Relaxed surfaces of MoWS4 (P-6m2)

Miller indices refer to the conventional cell with roughly a = 3.1 Å, c = 12.0 Å. A slab's termination, or an adsorbate's site, needn't be the most stable one. Unless it was free, the lattice is the bulk crystal's, which may come from another functional.

A (0001) slab (1 Mo, 4 S and 1 W atoms), relaxed in r2SCAN+rVV10 with the first 2 atoms held:
6
Lattice="3.1714 0 0 -1.5857 2.7465 0 0 0 24.0907" pbc="T T F"
S 0 1.831 10.495
S 1.586 0.916 13.608
S 0 1.831 7.37
W 1.586 0.916 8.932
Mo 0 1.831 15.164
S 1.586 0.916 16.721

A (11-28) slab (20 Mo, 80 S and 20 W atoms), relaxed in r2SCAN+rVV10:
120
Lattice="10.9862 0 0 0 17.7846 0 0 0 25.8596" pbc="T T F"
S 9.806 3.174 6.531
S 1.119 12.832 6.949
S 4.511 3.535 7.221
S 1.811 0.967 7.26
S 7.423 0.996 7.343
S 6.622 12.537 7.258
S 9.14 9.924 7.362
S 3.645 10.688 7.531
W 0.709 2.93 7.74
Mo 10.255 11.902 7.765
S 0.873 8.802 8.428
S 6.392 8.851 8.44
S 4.597 17.77 8.387
W 9.24 2.017 8.523
W 3.488 2.153 8.468
S 10.075 17.577 8.479
Mo 1.397 11.046 8.57
Mo 7.322 11.035 8.572
S 3.631 12.079 9.042
W 6.484 0.974 9.521
S 7.525 3.189 9.544
W 0.942 0.878 9.587
S 9.121 7.621 9.627
S 3.667 7.716 9.571
Mo 4.62 9.899 9.649
S 1.876 16.461 9.576
S 7.325 16.514 9.581
S 1.804 3.32 9.713
Mo 10.031 9.824 9.695
S 9.138 12.145 9.757
S 4.624 2.116 10.594
S 10.145 2.018 10.731
S 6.384 6.535 10.707
S 0.923 6.551 10.699
Mo 1.835 8.785 10.693
Mo 7.315 8.753 10.724
S 4.598 15.399 10.688
S 10.091 15.369 10.705
W 3.681 17.627 10.66
W 9.167 17.59 10.709
S 0.858 11.031 10.803
S 6.397 11.035 10.753
S 1.868 0.905 11.795
S 7.335 0.937 11.777
S 3.653 5.396 11.808
S 9.143 5.388 11.811
Mo 4.555 7.625 11.82
Mo 10.057 7.6 11.833
S 3.658 9.866 11.824
S 1.865 14.258 11.828
S 7.335 14.269 11.825
W 0.943 16.475 11.808
W 6.421 16.497 11.807
S 9.121 9.797 11.896
S 0.919 4.253 12.939
S 6.388 4.254 12.916
Mo 1.829 6.474 12.93
Mo 7.305 6.474 12.93
S 0.919 8.694 12.921
S 6.388 8.693 12.944
S 10.095 13.152 12.939
W 3.693 15.366 12.93
W 9.175 15.366 12.93
S 4.589 17.605 12.895
S 10.095 17.58 12.921
S 4.589 13.127 12.964
S 3.658 3.082 14.036
S 9.121 3.15 13.964
Mo 4.555 5.322 14.04
Mo 10.057 5.347 14.027
S 9.143 7.559 14.049
S 1.865 16.474 14.032
S 7.335 16.463 14.034
S 3.653 7.551 14.051
S 1.868 12.042 14.065
S 7.335 12.01 14.083
W 6.421 14.235 14.053
W 0.943 14.257 14.052
S 0.858 1.916 15.057
S 6.397 1.912 15.107
Mo 7.315 4.195 15.136
S 10.145 10.929 15.129
Mo 1.835 4.162 15.167
S 0.923 6.396 15.16
S 6.384 6.412 15.153
W 3.681 13.105 15.199
W 9.167 13.141 15.151
S 4.598 15.333 15.171
S 10.091 15.363 15.155
S 4.624 10.831 15.265
S 9.138 0.803 16.103
S 1.804 9.627 16.147
Mo 4.62 3.048 16.21
Mo 10.031 3.123 16.165
S 9.121 5.326 16.233
S 3.667 5.231 16.288
S 7.525 9.759 16.316
W 6.484 11.974 16.339
W 0.942 12.069 16.272
S 7.325 14.218 16.278
S 1.876 14.271 16.284
S 3.631 0.868 16.817
Mo 1.397 1.901 17.29
Mo 7.322 1.912 17.288
W 9.24 10.93 17.337
S 0.873 4.145 17.431
S 6.392 4.097 17.42
W 3.488 10.794 17.392
S 10.075 13.154 17.381
S 4.597 12.962 17.473
Mo 10.255 1.045 18.095
W 0.709 10.017 18.12
S 3.645 2.259 18.329
S 9.14 3.023 18.497
S 7.423 11.951 18.517
S 6.622 0.41 18.602
S 4.511 9.412 18.639
S 1.811 11.98 18.599
S 1.119 0.115 18.911
S 9.806 9.774 19.329

A (10-15) slab (6 Mo, 24 S and 6 W atoms), relaxed in r2SCAN+rVV10 with the first 12 atoms held:
36
Lattice="3.1714 0 0 1.5857 18.5459 0 0 0 24.7405" pbc="T T F"
S 3.171 1.908 11.062
W 1.586 13.244 11.291
S 1.586 10.838 11.365
S 1.586 6.033 11.521
Mo 1.586 3.632 11.599
S 3.171 14.972 11.833
S 3.171 18.42 12.908
W 3.171 11.21 13.137
S 3.171 8.804 13.211
Mo 3.171 1.598 13.445
S 3.171 4 13.367
S 1.586 12.938 13.679
S 1.586 9.344 6.628
S 1.586 0.291 7.187
S 3.171 6.043 7.313
S 1.586 14.952 7.622
W 1.586 17.265 7.81
Mo 1.586 7.714 7.97
S 1.586 3.945 9.21
W 3.171 15.276 9.448
S 3.171 12.874 9.509
S 3.171 8.137 9.703
Mo 3.171 5.661 9.762
S 1.586 17.061 10.057
S 1.586 16.327 14.687
S 1.586 6.705 15.032
W 1.586 9.186 14.975
S 1.586 1.958 15.223
Mo 3.171 18.107 15.29
S 3.171 10.908 15.529
W 3.171 7.164 16.755
Mo 1.586 16.098 16.926
S 1.586 18.409 17.115
S 1.586 8.823 17.432
S 3.171 14.496 17.443
S 3.171 5.542 18.118

A (10-13) slab (10 Mo, 40 S and 10 W atoms), relaxed in r2SCAN+rVV10 with the first 22 atoms held:
60
Lattice="6.3429 0 0 1.5857 14.9417 0 0 0 26.1959" pbc="T T F"
S 1.586 12.201 11.952
S 4.757 12.201 11.952
W 1.586 2.675 12.24
W 4.757 2.675 12.24
S 3.171 4.483 12.338
S 6.343 4.483 12.338
S 3.171 8.09 12.527
S 6.343 8.09 12.527
Mo 1.586 9.893 12.622
Mo 4.757 9.893 12.622
S 1.586 0.362 12.906
S 4.757 0.362 12.906
S 3.171 10.686 14.244
S 6.343 10.686 14.244
W 3.171 1.16 14.531
W 6.343 1.16 14.531
S 1.586 2.968 14.629
S 4.757 2.968 14.629
S 1.586 6.575 14.818
S 4.757 6.575 14.818
Mo 3.171 8.378 14.913
Mo 6.343 8.378 14.913
S 3.171 5.698 6.145
S 6.343 14.033 6.557
S 6.343 7.225 7.196
W 1.572 5.647 7.82
W 4.771 5.646 7.82
S 3.171 11.3 7.847
S 6.343 11.039 7.964
Mo 1.386 12.932 8.09
Mo 4.956 12.932 8.091
S 1.554 3.388 8.278
S 4.789 3.388 8.277
S 3.171 13.77 9.507
S 6.343 13.746 9.797
W 3.172 4.18 9.941
W 6.342 4.212 9.963
S 1.617 6.047 10.078
S 4.726 6.047 10.078
S 1.61 9.624 10.231
S 4.733 9.624 10.232
Mo 3.171 11.442 10.313
Mo 6.343 11.407 10.337
S 3.172 1.874 10.608
S 6.343 1.888 10.608
S 1.586 13.7 15.153
S 4.757 13.748 15.272
S 1.575 9.135 16.563
S 4.768 9.135 16.564
W 3.055 14.594 16.768
W 6.459 14.594 16.768
S 3.172 1.362 16.993
S 6.343 1.496 16.999
S 3.171 5.06 17.022
Mo 1.631 6.828 17.175
Mo 4.712 6.827 17.175
S 6.343 5.709 18.345
S 3.132 13.366 18.502
S 6.384 13.369 18.503
S 3.171 7.616 18.761
